Relaxed crystal structures

MgIn2SnTe4 (I-42m), relaxed in r2SCAN+rVV10:
{"group": "I-42m", "cell": {"a": 8.482, "c": 7.099}, "sites": [["In", "4c", 0, 0.5, 0], ["Mg", "2a", 0, 0, 0], ["Sn", "2b", 0, 0, 0.5], ["Te", "8i", 0.1809, 0.1809, 0.2542]]}

Ba2SnSiAs4 (I-42m), relaxed in r2SCAN+rVV10:
{"group": "I-42m", "cell": {"a": 7.912, "c": 6.866}, "sites": [["Ba", "4c", 0, 0.5, 0], ["Si", "2a", 0, 0, 0], ["Sn", "2b", 0, 0, 0.5], ["As", "8i", 0.1666, 0.1666, 0.226]]}

Tl2MgSnTe4 (P2/m), relaxed in r2SCAN+rVV10:
{"group": "P2/m", "cell": {"a": 7.508, "b": 4.345, "c": 7.99, "beta": 107.47}, "sites": [["Mg", "1a", 0, 0, 0], ["Sn", "1e", 0.5, 0.5, 0], ["Tl", "1f", 0, 0.5, 0.5], ["Tl", "1g", 0.5, 0, 0.5], ["Te", "2m", 0.7458, 0, 0.2172], ["Te", "2n", 0.232, 0.5, 0.2133]]}

Tl2MgSnTe4 (C2/c), relaxed in r2SCAN+rVV10:
{"group": "C2/c", "cell": {"a": 12.346, "b": 11.963, "c": 16.193, "beta": 100.94}, "sites": [["Tl", "8f", 0.5382, 0.1928, 0.3777], ["Tl", "8f", 0.2521, 0.4236, 0.375], ["Mg", "8f", 0.9023, 0.3207, 0.345], ["Sn", "8f", 0.1545, 0.0719, 0.3544], ["Te", "4e", 0, 0.9354, 0.25], ["Te", "4e", 0, 0.4652, 0.25], ["Te", "8f", 0.2641, 0.1894, 0.2491], ["Te", "8f", 0.2682, 0.9062, 0.4523], ["Te", "8f", 0.0716, 0.218, 0.4573]]}

Tl2MgSnTe4 (P4/nbm), relaxed in r2SCAN+rVV10:
{"group": "P4/nbm", "origin": 2, "cell": {"a": 8.539, "c": 7.167}, "sites": [["Tl", "2a", 0.25, 0.25, 0], ["Tl", "2b", 0.25, 0.25, 0.5], ["Mg", "2c", 0.75, 0.25, 0], ["Sn", "2d", 0.75, 0.25, 0.5], ["Te", "8m", 0.0717, 0.9283, 0.2513]]}
